Relaxed structures from a DFT study of Sr on Ga's site in GaN (P63mc)

They can include metastable forms and reference structures, such as a clean host or a free molecule. Learned potentials proposed many of the starting structures, and made any amorphous part.

A periodic cell (Ga149N150Sr, charge +1, net moment 2 μB), relaxed in r2SCAN:
300
Lattice="15.919 0 0 -7.9595 13.7863 0 0 0 15.5531" pbc="T T T"
Ga 3.183 1.841 -0.001
Ga 6.367 1.841 -0.001
Ga 12.734 1.837 0
Ga 1.593 4.595 -0.001
Ga 4.775 4.596 0
Ga 7.957 4.595 -0.001
Ga -3.185 7.358 0.003
Ga 3.185 7.352 -0.001
Ga 6.365 7.352 -0.001
Ga -4.773 10.109 0.003
Ga -1.597 10.109 0.003
Ga 3.185 12.869 0
Ga 6.365 12.869 0
N -1.592 4.587 1.949
N 11.142 4.587 1.949
N 0.009 7.348 1.944
N 9.541 7.348 1.944
N 1.6 10.116 1.949
N 7.95 10.116 1.949
N -6.377 12.874 1.949
N -3.185 12.88 1.944
N 0.008 12.874 1.949
N -0.002 1.838 1.951
N 3.183 1.841 1.952
N 6.367 1.841 1.952
N 9.552 1.838 1.951
N 12.734 1.837 1.953
N 1.593 4.595 1.952
N 4.775 4.596 1.953
N 7.957 4.595 1.952
N -3.185 7.358 1.972
N 3.185 7.353 1.952
N 6.365 7.353 1.952
N -4.773 10.109 1.972
N -1.596 10.109 1.972
N 4.775 10.113 1.95
N 3.185 12.869 1.953
N 6.365 12.869 1.953
Ga 1.59 0.925 2.586
Ga 4.775 0.928 2.59
Ga 7.96 0.925 2.586
Ga 11.143 0.92 2.589
Ga 14.326 0.92 2.589
Ga 0.003 3.674 2.586
Ga 3.184 3.678 2.59
Ga 6.366 3.678 2.59
Ga 9.547 3.674 2.586
Ga 12.735 3.673 2.589
Ga -1.578 6.424 2.564
Ga 1.598 6.431 2.59
Ga 4.775 6.433 2.59
Ga 7.952 6.431 2.59
Ga 11.128 6.424 2.564
Ga -3.185 9.192 2.615
Ga 0.016 9.184 2.564
Ga 3.188 9.19 2.586
Ga 6.362 9.19 2.586
Ga 9.534 9.184 2.564
Ga 4.775 11.949 2.589
Ga -4.778 11.967 2.564
Ga -1.591 11.967 2.564
Ga 1.595 11.951 2.588
Ga 7.955 11.951 2.588
N 1.591 0.93 4.539
N 4.775 0.927 4.547
N 7.959 0.93 4.539
N 11.142 0.92 4.543
N 14.327 0.92 4.543
N 0.007 3.672 4.539
N 3.185 3.678 4.544
N 6.365 3.678 4.544
N 9.543 3.672 4.539
N 12.735 3.676 4.545
N -1.564 6.413 4.513
N 1.597 6.431 4.546
N 4.775 6.433 4.544
N 7.953 6.431 4.546
N 11.114 6.413 4.513
N 0.033 9.177 4.512
N 3.192 9.187 4.539
N 6.358 9.187 4.539
N 9.517 9.177 4.512
N 1.593 11.95 4.544
N 4.775 11.949 4.543
N 7.957 11.95 4.544
N -4.781 11.986 4.512
N -1.588 11.986 4.512
N -3.185 9.192 4.646
Ga -3.185 7.26 5.111
Ga -4.858 10.157 5.107
Ga -1.511 10.157 5.107
Ga -0.002 1.839 5.179
Ga 3.182 1.844 5.182
Ga 6.368 1.844 5.182
Ga 9.552 1.839 5.179
Ga 12.735 1.835 5.181
Ga -1.584 4.578 5.176
Ga 1.595 4.593 5.182
Ga 4.775 4.596 5.182
Ga 7.955 4.593 5.182
Ga 11.134 4.578 5.176
Ga 0.008 7.349 5.173
Ga 9.542 7.349 5.173
Ga 3.188 7.352 5.182
Ga 6.362 7.352 5.182
Ga 1.612 10.112 5.175
Ga 4.775 10.112 5.178
Ga 7.938 10.112 5.175
Ga -6.38 12.886 5.175
Ga -3.185 12.878 5.173
Ga 0.011 12.886 5.175
Ga 3.187 12.87 5.181
Ga 6.363 12.87 5.181
N -3.185 6.942 7.013
N -5.139 10.32 7.01
N -1.23 10.32 7.01
N -0.006 1.836 7.132
N 3.184 1.843 7.138
N 6.366 1.843 7.138
N 9.556 1.836 7.132
N 12.734 1.829 7.135
N -1.568 4.532 7.13
N 11.118 4.532 7.13
N 1.595 4.595 7.138
N 4.775 4.596 7.135
N 7.955 4.595 7.138
N -0.007 7.357 7.137
N 3.187 7.351 7.138
N 6.363 7.351 7.138
N 9.557 7.357 7.137
N 1.66 10.123 7.129
N 4.775 10.118 7.132
N 7.89 10.123 7.129
N -6.413 12.922 7.129
N -3.185 12.861 7.137
N 0.044 12.922 7.129
N 3.192 12.873 7.135
N 6.358 12.873 7.135
Sr -3.185 9.198 7.61
Ga 4.775 0.931 7.78
Ga 11.144 0.92 7.78
Ga 14.325 0.92 7.78
Ga 1.585 0.952 7.788
Ga 7.965 0.952 7.788
Ga 0.024 3.656 7.788
Ga 3.19 3.681 7.78
Ga 6.36 3.681 7.78
Ga 9.526 3.656 7.788
Ga 12.734 3.659 7.778
Ga -1.544 6.348 7.796
Ga 11.094 6.348 7.796
Ga 1.601 6.429 7.78
Ga 4.775 6.427 7.78
Ga 7.949 6.429 7.78
Ga 0.102 9.192 7.796
Ga 3.214 9.181 7.788
Ga 6.336 9.181 7.788
Ga 9.448 9.192 7.796
Ga -4.828 12.037 7.796
Ga -1.541 12.037 7.796
Ga 1.608 11.959 7.778
Ga 4.775 11.951 7.78
Ga 7.942 11.959 7.778
N 1.591 0.925 9.735
N 4.775 0.919 9.731
N 7.959 0.925 9.735
N 11.142 0.92 9.73
N 14.327 0.92 9.73
N 0.003 3.675 9.735
N 3.184 3.678 9.73
N 6.366 3.678 9.73
N 9.547 3.675 9.735
N 12.734 3.677 9.73
N -1.591 6.429 9.737
N 1.59 6.435 9.731
N 4.775 6.433 9.73
N 7.96 6.435 9.731
N 11.141 6.429 9.737
N 0.005 9.193 9.737
N 3.187 9.19 9.735
N 6.363 9.19 9.735
N 9.545 9.193 9.737
N 1.592 11.949 9.73
N 4.775 11.948 9.73
N 7.958 11.949 9.73
N -4.78 11.953 9.737
N -1.589 11.953 9.737
N -3.185 9.192 9.966
Ga -0.003 1.838 10.379
Ga 3.184 1.842 10.374
Ga 6.366 1.842 10.374
Ga 9.553 1.838 10.379
Ga 12.734 1.837 10.372
Ga -1.591 4.589 10.381
Ga 1.594 4.596 10.374
Ga 4.775 4.596 10.373
Ga 7.956 4.596 10.374
Ga 11.141 4.589 10.381
Ga -3.185 7.349 10.422
Ga 0 7.353 10.381
Ga 3.185 7.351 10.374
Ga 6.365 7.351 10.374
Ga 9.55 7.353 10.381
Ga -4.78 10.113 10.423
Ga -1.589 10.113 10.423
Ga 1.598 10.114 10.381
Ga 4.775 10.113 10.379
Ga 7.952 10.114 10.381
Ga -6.375 12.873 10.381
Ga -3.185 12.869 10.381
Ga 0.005 12.873 10.381
Ga 3.185 12.869 10.372
Ga 6.365 12.869 10.372
N -0.002 1.838 12.326
N 3.183 1.84 12.324
N 6.367 1.84 12.324
N 9.552 1.838 12.326
N 12.735 1.838 12.322
N -1.59 4.592 12.329
N 1.592 4.596 12.324
N 4.775 4.596 12.323
N 7.958 4.596 12.324
N 11.14 4.592 12.329
N -0.002 7.354 12.332
N 3.184 7.353 12.324
N 6.366 7.353 12.324
N 9.552 7.354 12.332
N 1.596 10.111 12.329
N 4.775 10.112 12.326
N 7.954 10.111 12.329
N -6.371 12.872 12.329
N -3.185 12.867 12.332
N 0.002 12.872 12.329
N 3.184 12.869 12.322
N 6.366 12.869 12.322
N -3.185 7.328 12.37
N -4.799 10.124 12.37
N -1.57 10.124 12.37
Ga -3.185 9.192 12.947
Ga 1.591 0.924 12.964
Ga 4.775 0.923 12.962
Ga 7.959 0.924 12.964
Ga 11.144 0.92 12.963
Ga 14.325 0.92 12.963
Ga 0.002 3.675 12.964
Ga 3.184 3.678 12.963
Ga 6.366 3.678 12.963
Ga 9.548 3.675 12.964
Ga 12.735 3.674 12.964
Ga -1.589 6.427 12.982
Ga 1.593 6.433 12.962
Ga 4.775 6.433 12.963
Ga 7.956 6.433 12.962
Ga 11.139 6.427 12.982
Ga 0.008 9.192 12.982
Ga 3.186 9.19 12.964
Ga 6.364 9.19 12.964
Ga 9.542 9.192 12.982
Ga -4.781 11.956 12.982
Ga -1.588 11.956 12.982
Ga 1.594 11.951 12.964
Ga 4.775 11.95 12.963
Ga 7.956 11.951 12.964
N 1.591 0.923 14.915
N 4.775 0.925 14.912
N 7.959 0.923 14.915
N 11.143 0.92 14.915
N 14.326 0.92 14.915
N 0.002 3.676 14.915
N 3.184 3.678 14.914
N 6.366 3.678 14.914
N 9.548 3.676 14.915
N 12.734 3.674 14.914
N -1.59 6.431 14.932
N 1.596 6.432 14.912
N 4.775 6.434 14.914
N 7.954 6.432 14.912
N 11.14 6.431 14.932
N -3.185 9.192 14.918
N 0.003 9.191 14.932
N 3.185 9.19 14.915
N 6.365 9.19 14.915
N 9.547 9.191 14.932
N 4.775 11.95 14.915
N -4.778 11.953 14.932
N -1.591 11.953 14.932
N 1.594 11.951 14.914
N 7.956 11.951 14.914
Ga 0.007 7.349 15.55
Ga 9.542 7.349 15.55
Ga -3.185 12.878 15.55
Ga -0.001 1.839 15.551
Ga 9.551 1.839 15.551
Ga -1.592 4.589 15.551
Ga 11.142 4.589 15.551
Ga 1.598 10.114 15.551
Ga 4.775 10.112 15.551
Ga 7.952 10.114 15.551
Ga -6.374 12.873 15.551
Ga 0.005 12.873 15.551

A periodic cell (Ga149N150Sr, net moment 1 μB), relaxed in r2SCAN:
300
Lattice="15.919 0 0 -7.9595 13.7863 0 0 0 15.5531" pbc="T T T"
Ga -0.001 1.838 -0.001
Ga 3.182 1.84 -0.001
Ga 6.366 1.84 -0.001
Ga 12.735 1.838 0
Ga -1.593 4.589 0
Ga 1.592 4.594 -0.001
Ga 4.774 4.595 0
Ga 7.957 4.595 -0.001
Ga 11.142 4.59 0
Ga 9.543 7.348 0
Ga -3.185 7.358 0.002
Ga 3.184 7.351 -0.001
Ga 6.366 7.352 -0.001
Ga -4.772 10.107 0.002
Ga -1.598 10.107 0.002
Ga 7.954 10.112 0
Ga -6.374 12.87 0
Ga 3.187 12.869 -0.001
Ga 6.367 12.868 0
N 9.554 1.84 1.95
N -1.592 4.588 1.949
N 11.143 4.588 1.948
N 0.009 7.346 1.944
N 9.542 7.348 1.944
N 1.605 10.117 1.946
N 4.778 10.112 1.95
N 7.953 10.114 1.948
N -6.375 12.871 1.949
N -3.186 12.879 1.944
N 0.012 12.876 1.946
N -0.001 1.838 1.95
N 3.183 1.84 1.952
N 6.367 1.84 1.951
N 12.736 1.838 1.953
N 1.592 4.595 1.952
N 4.775 4.595 1.953
N 7.957 4.595 1.952
N -3.184 7.358 1.966
N 3.185 7.352 1.951
N 6.366 7.352 1.952
N -4.772 10.108 1.966
N -1.592 10.11 1.968
N 3.188 12.87 1.952
N 6.368 12.869 1.953
Ga 1.59 0.922 2.59
Ga 4.774 0.925 2.592
Ga 7.962 0.928 2.586
Ga 11.145 0.922 2.59
Ga 14.328 0.92 2.592
Ga 0.001 3.674 2.59
Ga 3.183 3.677 2.591
Ga 6.367 3.678 2.591
Ga 9.55 3.677 2.59
Ga 12.734 3.676 2.594
Ga -1.584 6.427 2.575
Ga 1.596 6.43 2.592
Ga 4.776 6.433 2.591
Ga 7.955 6.432 2.594
Ga 11.132 6.428 2.574
Ga -3.185 9.191 2.622
Ga 0.019 9.183 2.558
Ga 3.192 9.189 2.586
Ga 6.367 9.19 2.59
Ga 9.54 9.185 2.574
Ga 4.778 11.949 2.59
Ga 7.958 11.949 2.594
Ga -4.778 11.959 2.575
Ga -1.589 11.969 2.558
Ga 1.598 11.952 2.587
N 1.591 0.926 4.54
N 4.776 0.926 4.547
N 7.962 0.934 4.538
N 11.144 0.922 4.543
N 14.327 0.92 4.544
N 0.005 3.673 4.54
N 3.184 3.677 4.544
N 6.365 3.677 4.544
N 9.545 3.676 4.54
N 12.734 3.678 4.546
N -1.568 6.418 4.516
N 1.597 6.431 4.547
N 4.775 6.432 4.544
N 7.952 6.43 4.546
N 11.117 6.419 4.513
N 0.044 9.178 4.504
N 3.197 9.187 4.538
N 6.364 9.187 4.54
N 9.526 9.177 4.513
N 4.778 11.948 4.543
N 7.96 11.947 4.546
N -4.778 11.977 4.516
N -1.581 11.993 4.504
N 1.598 11.952 4.543
N -3.169 9.2 4.628
Ga -1.513 10.156 5.069
Ga 0 1.839 5.184
Ga 3.181 1.84 5.183
Ga 6.367 1.843 5.183
Ga 9.554 1.844 5.181
Ga 12.737 1.84 5.184
Ga -1.586 4.587 5.184
Ga 1.592 4.592 5.183
Ga 4.774 4.595 5.182
Ga 7.957 4.595 5.185
Ga 11.136 4.59 5.187
Ga -3.188 7.276 5.154
Ga 0.002 7.349 5.172
Ga 3.187 7.351 5.183
Ga 6.365 7.352 5.185
Ga 9.547 7.351 5.181
Ga -4.845 10.146 5.154
Ga 1.618 10.113 5.17
Ga 4.782 10.11 5.181
Ga 7.951 10.107 5.187
Ga -6.373 12.878 5.184
Ga -3.187 12.871 5.172
Ga 0.015 12.889 5.17
Ga 3.192 12.872 5.182
Ga 6.369 12.869 5.185
N -3.2 7.024 7.034
N -5.069 10.262 7.034
N -1.152 10.364 6.973
N -0.003 1.837 7.135
N 3.182 1.841 7.138
N 6.363 1.839 7.139
N 9.556 1.836 7.133
N 12.736 1.832 7.136
N -1.565 4.537 7.134
N 11.11 4.535 7.136
N 1.593 4.593 7.138
N 4.771 4.593 7.135
N 7.949 4.59 7.139
N 3.182 7.349 7.139
N 6.357 7.347 7.139
N 9.543 7.349 7.138
N -0.012 7.36 7.136
N 1.672 10.127 7.126
N 4.776 10.115 7.133
N 7.89 10.112 7.136
N -6.406 12.921 7.134
N -3.184 12.854 7.136
N 0.054 12.929 7.126
N 3.198 12.876 7.135
N 6.362 12.872 7.136
Sr -3.073 9.256 7.663
Ga 1.58 0.941 7.783
Ga 4.768 0.923 7.777
Ga 11.147 0.924 7.776
Ga 14.327 0.92 7.776
Ga 7.969 0.959 7.785
Ga 0.013 3.656 7.783
Ga 3.185 3.677 7.778
Ga 6.359 3.679 7.778
Ga 9.532 3.661 7.784
Ga 12.731 3.669 7.771
Ga -1.591 6.36 7.776
Ga 1.59 6.426 7.777
Ga 4.773 6.426 7.778
Ga 7.952 6.43 7.777
Ga 11.117 6.371 7.776
Ga 0.132 9.182 7.794
Ga 3.223 9.18 7.785
Ga 6.344 9.183 7.784
Ga 9.483 9.2 7.776
Ga 7.951 11.949 7.771
Ga -4.839 11.987 7.776
Ga 1.617 11.963 7.775
Ga 4.781 11.95 7.776
Ga -1.534 12.068 7.794
N 1.589 0.923 9.736
N 4.773 0.915 9.73
N 7.957 0.922 9.735
N 11.141 0.92 9.73
N 14.326 0.919 9.73
N 0.001 3.673 9.736
N 3.182 3.676 9.73
N 6.362 3.675 9.731
N 9.543 3.671 9.736
N 12.732 3.676 9.729
N -1.596 6.429 9.733
N 1.587 6.434 9.73
N 4.771 6.431 9.731
N 7.954 6.431 9.732
N 11.136 6.426 9.736
N 0.001 9.194 9.733
N 3.185 9.188 9.735
N 6.358 9.187 9.736
N 9.541 9.189 9.736
N -4.782 11.947 9.733
N -1.59 11.948 9.733
N 1.592 11.949 9.729
N 4.774 11.947 9.73
N 7.957 11.947 9.729
N -3.188 9.189 10.014
Ga -0.003 1.837 10.375
Ga 3.181 1.838 10.371
Ga 6.363 1.838 10.372
Ga 9.552 1.838 10.376
Ga 12.735 1.839 10.368
Ga -1.594 4.591 10.373
Ga 1.59 4.594 10.371
Ga 4.772 4.594 10.371
Ga 7.954 4.595 10.371
Ga 11.138 4.592 10.373
Ga -3.193 7.339 10.421
Ga -0.01 7.348 10.375
Ga 3.181 7.349 10.372
Ga 6.364 7.35 10.371
Ga 9.55 7.352 10.372
Ga -4.792 10.11 10.421
Ga -1.588 10.113 10.438
Ga 1.598 10.113 10.379
Ga 4.775 10.111 10.376
Ga 7.953 10.108 10.373
Ga -6.373 12.868 10.373
Ga -3.193 12.862 10.375
Ga 0.005 12.872 10.379
Ga 3.187 12.869 10.37
Ga 6.367 12.867 10.368
N -0.003 1.837 12.326
N 3.182 1.839 12.323
N 6.365 1.838 12.323
N 9.551 1.837 12.325
N 12.734 1.837 12.321
N -1.591 4.59 12.326
N 1.591 4.595 12.323
N 4.773 4.595 12.323
N 7.956 4.594 12.323
N 11.138 4.589 12.327
N -0.004 7.354 12.329
N 3.182 7.351 12.323
N 6.364 7.351 12.323
N 9.549 7.352 12.33
N 1.596 10.11 12.327
N 4.774 10.111 12.325
N 7.951 10.11 12.327
N -6.372 12.871 12.326
N -3.185 12.864 12.329
N 0.001 12.871 12.327
N 3.184 12.868 12.321
N 6.365 12.868 12.321
N -3.187 7.322 12.374
N -4.805 10.124 12.374
N -1.567 10.125 12.38
Ga -3.189 9.188 12.94
Ga 1.589 0.921 12.962
Ga 4.773 0.92 12.96
Ga 7.959 0.924 12.962
Ga 11.144 0.919 12.962
Ga 14.325 0.918 12.961
Ga 0 3.674 12.962
Ga 3.182 3.676 12.962
Ga 6.365 3.677 12.962
Ga 9.548 3.675 12.962
Ga 12.733 3.674 12.961
Ga -1.591 6.424 12.98
Ga 1.591 6.432 12.96
Ga 4.774 6.432 12.962
Ga 7.956 6.432 12.96
Ga 11.135 6.424 12.98
Ga 0.01 9.189 12.984
Ga 3.187 9.189 12.962
Ga 6.364 9.189 12.962
Ga 9.539 9.19 12.98
Ga 4.776 11.949 12.962
Ga 7.956 11.948 12.961
Ga -4.784 11.954 12.98
Ga -1.589 11.958 12.984
Ga 1.594 11.95 12.962
N 1.591 0.921 14.914
N 4.774 0.924 14.911
N 7.959 0.923 14.913
N 11.144 0.92 14.914
N 14.326 0.919 14.914
N 0.001 3.675 14.914
N 3.183 3.677 14.914
N 6.365 3.677 14.914
N 9.548 3.676 14.914
N 12.734 3.674 14.913
N -1.59 6.43 14.931
N 1.595 6.431 14.911
N 4.774 6.432 14.914
N 7.954 6.431 14.912
N 11.138 6.43 14.931
N -3.184 9.191 14.913
N 0.005 9.19 14.933
N 3.186 9.189 14.913
N 6.365 9.189 14.914
N 9.545 9.189 14.931
N 4.776 11.949 14.914
N 7.957 11.949 14.913
N -4.778 11.953 14.931
N -1.591 11.954 14.933
N 1.595 11.951 14.912
Ga 9.552 1.84 15.551
Ga 0.006 7.346 15.551
Ga 1.6 10.113 15.55
Ga 4.777 10.111 15.551
Ga -3.187 12.876 15.551
Ga 0.006 12.873 15.55

A periodic cell (Ga149N150Sr, charge -1), relaxed in r2SCAN:
300
Lattice="15.919 0 0 -7.9595 13.7863 0 0 0 15.5531" pbc="T T T"
Ga -0.001 1.838 -0.001
Ga 3.183 1.839 0
Ga 6.367 1.839 0
Ga 9.551 1.838 -0.001
Ga 12.735 1.838 0.001
Ga -1.592 4.589 0.001
Ga 1.592 4.595 0
Ga 4.775 4.596 0.001
Ga 7.958 4.595 0
Ga 11.142 4.589 0.001
Ga 0.007 7.348 0
Ga 9.543 7.348 0
Ga 3.184 7.352 0
Ga 6.366 7.352 0
Ga 1.597 10.113 0.001
Ga 4.775 10.11 -0.001
Ga 7.953 10.113 0.001
Ga -6.374 12.871 0.001
Ga -3.184 12.876 0
Ga 0.005 12.871 0.001
Ga 3.184 12.868 0.001
Ga 6.366 12.868 0.001
N -1.593 4.585 1.947
N 11.143 4.585 1.947
N 0.009 7.347 1.942
N 9.541 7.347 1.942
N 1.6 10.115 1.947
N 7.95 10.115 1.947
N -6.377 12.873 1.947
N -3.184 12.879 1.942
N 0.008 12.873 1.947
N -0.002 1.838 1.95
N 3.183 1.84 1.951
N 6.367 1.84 1.951
N 9.552 1.838 1.95
N 12.735 1.837 1.953
N 1.593 4.595 1.951
N 4.775 4.596 1.953
N 7.958 4.595 1.951
N -3.185 7.356 1.957
N 3.184 7.352 1.951
N 6.366 7.352 1.951
N -4.774 10.109 1.957
N -1.595 10.109 1.957
N 4.775 10.111 1.95
N 3.184 12.868 1.953
N 6.366 12.868 1.953
Ga 1.59 0.921 2.592
Ga 4.775 0.922 2.596
Ga 7.96 0.921 2.592
Ga 11.142 0.919 2.593
Ga 14.327 0.919 2.593
Ga 0 3.675 2.592
Ga 3.183 3.676 2.593
Ga 6.367 3.676 2.593
Ga 9.55 3.675 2.592
Ga 12.735 3.675 2.596
Ga -1.584 6.428 2.572
Ga 1.594 6.432 2.595
Ga 4.775 6.434 2.593
Ga 7.956 6.432 2.596
Ga 11.134 6.428 2.572
Ga -3.185 9.191 2.626
Ga 0.009 9.186 2.572
Ga 3.185 9.191 2.592
Ga 6.365 9.191 2.592
Ga 9.541 9.186 2.572
Ga 1.592 11.949 2.596
Ga 4.775 11.948 2.593
Ga 7.958 11.949 2.596
Ga -4.777 11.959 2.572
Ga -1.592 11.959 2.572
N 1.59 0.927 4.54
N 4.775 0.927 4.547
N 7.96 0.927 4.54
N 11.142 0.919 4.545
N 14.327 0.919 4.545
N 0.006 3.672 4.54
N 3.184 3.677 4.545
N 6.366 3.677 4.545
N 9.545 3.672 4.54
N 12.735 3.676 4.547
N -1.564 6.414 4.506
N 1.598 6.43 4.547
N 4.775 6.432 4.545
N 7.952 6.43 4.547
N 11.114 6.414 4.506
N 0.031 9.176 4.506
N 3.19 9.188 4.54
N 6.36 9.188 4.54
N 9.519 9.176 4.506
N 1.592 11.948 4.547
N 4.775 11.948 4.545
N 7.958 11.948 4.547
N -4.779 11.982 4.506
N -1.59 11.982 4.506
N -3.184 9.191 4.603
Ga -3.185 7.282 5.147
Ga -4.838 10.146 5.147
Ga -1.531 10.146 5.147
Ga 0 1.839 5.185
Ga 3.182 1.839 5.186
Ga 6.368 1.839 5.186
Ga 9.55 1.839 5.185
Ga 12.735 1.838 5.187
Ga -1.586 4.591 5.187
Ga 1.592 4.594 5.186
Ga 4.775 4.596 5.183
Ga 7.958 4.594 5.186
Ga 11.136 4.591 5.187
Ga -0.002 7.353 5.176
Ga 3.184 7.353 5.186
Ga 6.366 7.353 5.186
Ga 9.552 7.353 5.176
Ga 1.598 10.107 5.187
Ga 4.775 10.109 5.185
Ga 7.952 10.107 5.187
Ga -6.369 12.875 5.187
Ga -3.185 12.866 5.176
Ga 0 12.875 5.187
Ga 3.183 12.867 5.187
Ga 6.367 12.867 5.187
N -3.185 6.98 7.006
N -5.099 10.296 7.006
N -1.27 10.296 7.006
N -0.003 1.837 7.135
N 3.185 1.845 7.14
N 6.365 1.845 7.14
N 9.553 1.837 7.135
N 12.735 1.829 7.137
N -1.556 4.525 7.135
N 11.107 4.525 7.135
N 1.598 4.594 7.14
N 4.775 4.596 7.136
N 7.952 4.594 7.14
N 3.188 7.348 7.14
N 6.362 7.348 7.14
N -0.004 7.355 7.136
N 9.554 7.354 7.136
N 1.671 10.114 7.135
N 4.775 10.113 7.135
N 7.879 10.114 7.135
N -6.412 12.934 7.135
N -3.184 12.864 7.136
N 0.043 12.934 7.135
N 3.191 12.872 7.137
N 6.359 12.872 7.137
Sr -3.185 9.191 7.742
Ga 1.582 0.946 7.782
Ga 4.775 0.916 7.774
Ga 7.968 0.946 7.782
Ga 11.142 0.919 7.774
Ga 14.327 0.919 7.774
Ga 0.018 3.655 7.782
Ga 3.188 3.679 7.777
Ga 6.362 3.679 7.777
Ga 9.532 3.655 7.782
Ga 12.735 3.669 7.766
Ga -1.582 6.36 7.761
Ga 1.588 6.435 7.774
Ga 4.775 6.428 7.777
Ga 7.962 6.435 7.774
Ga 11.132 6.36 7.761
Ga 0.069 9.218 7.761
Ga 3.211 9.186 7.782
Ga 6.339 9.186 7.782
Ga 9.482 9.218 7.761
Ga 4.775 11.948 7.774
Ga -4.835 11.995 7.761
Ga -1.534 11.995 7.761
Ga 1.598 11.952 7.766
Ga 7.953 11.952 7.766
N 1.591 0.926 9.737
N 4.775 0.918 9.731
N 7.959 0.926 9.737
N 11.142 0.92 9.73
N 14.327 0.92 9.73
N 0.005 3.673 9.737
N 3.185 3.678 9.732
N 6.365 3.678 9.732
N 9.545 3.673 9.737
N 12.735 3.676 9.727
N -1.594 6.429 9.73
N 1.59 6.434 9.731
N 4.775 6.431 9.732
N 7.96 6.434 9.731
N 11.144 6.429 9.73
N 0.003 9.194 9.73
N 3.189 9.188 9.737
N 6.361 9.188 9.737
N 9.547 9.194 9.73
N -4.781 11.949 9.73
N -1.588 11.949 9.73
N 1.592 11.949 9.727
N 4.775 11.947 9.73
N 7.958 11.948 9.727
N -3.185 9.191 10.098
Ga -0.001 1.838 10.374
Ga 3.185 1.839 10.369
Ga 6.365 1.839 10.369
Ga 9.551 1.838 10.374
Ga 12.735 1.839 10.365
Ga -1.591 4.594 10.368
Ga 1.592 4.597 10.369
Ga 4.775 4.596 10.37
Ga 7.958 4.597 10.369
Ga 11.141 4.594 10.368
Ga -3.185 7.333 10.436
Ga -0.008 7.357 10.365
Ga 3.182 7.351 10.369
Ga 6.368 7.351 10.369
Ga 9.558 7.357 10.365
Ga -4.794 10.12 10.436
Ga -1.575 10.12 10.436
Ga 1.593 10.109 10.368
Ga 4.775 10.111 10.374
Ga 7.957 10.109 10.368
Ga -6.369 12.87 10.368
Ga -3.185 12.859 10.365
Ga 0 12.87 10.368
Ga 3.182 12.867 10.365
Ga 6.368 12.867 10.365
N -0.002 1.837 12.326
N 3.183 1.84 12.323
N 6.367 1.84 12.323
N 9.552 1.837 12.326
N 12.735 1.837 12.32
N -1.589 4.589 12.324
N 1.593 4.595 12.323
N 4.775 4.596 12.324
N 7.957 4.595 12.323
N 11.139 4.589 12.324
N -0.002 7.353 12.326
N 3.185 7.352 12.323
N 6.365 7.352 12.323
N 9.552 7.353 12.326
N 1.599 10.11 12.324
N 4.775 10.112 12.326
N 7.951 10.11 12.324
N -6.372 12.874 12.324
N -3.184 12.866 12.326
N 0.003 12.874 12.324
N 3.185 12.868 12.32
N 6.365 12.868 12.32
N -3.185 7.311 12.386
N -4.812 10.131 12.386
N -1.557 10.131 12.386
Ga -3.185 9.191 12.92
Ga 1.59 0.922 12.96
Ga 4.775 0.919 12.957
Ga 7.96 0.922 12.96
Ga 11.144 0.918 12.96
Ga 14.325 0.918 12.96
Ga 0.001 3.674 12.96
Ga 3.184 3.677 12.962
Ga 6.366 3.677 12.962
Ga 9.549 3.674 12.96
Ga 12.735 3.675 12.958
Ga -1.585 6.422 12.982
Ga 1.591 6.434 12.957
Ga 4.775 6.433 12.962
Ga 7.959 6.434 12.957
Ga 11.135 6.422 12.982
Ga 0.013 9.19 12.982
Ga 3.186 9.19 12.96
Ga 6.364 9.19 12.96
Ga 9.537 9.19 12.982
Ga 1.592 11.949 12.958
Ga 4.775 11.95 12.96
Ga 7.958 11.949 12.958
Ga -4.783 11.96 12.982
Ga -1.586 11.96 12.982
N 1.591 0.922 14.913
N 4.775 0.925 14.91
N 7.959 0.922 14.913
N 11.143 0.919 14.914
N 14.326 0.919 14.914
N 0.002 3.675 14.913
N 3.184 3.677 14.914
N 6.366 3.677 14.914
N 9.548 3.675 14.913
N 12.735 3.673 14.911
N -1.586 6.428 14.931
N 1.597 6.431 14.91
N 4.775 6.433 14.914
N 7.953 6.431 14.91
N 11.137 6.428 14.931
N -3.184 9.191 14.902
N 0.007 9.188 14.931
N 3.186 9.19 14.913
N 6.364 9.19 14.913
N 9.543 9.188 14.931
N 1.594 11.95 14.911
N 4.775 11.949 14.914
N 7.956 11.95 14.911
N -4.778 11.956 14.931
N -1.591 11.956 14.931
Ga -3.185 7.361 15.551
Ga -4.77 10.106 15.551
Ga -1.599 10.106 15.551
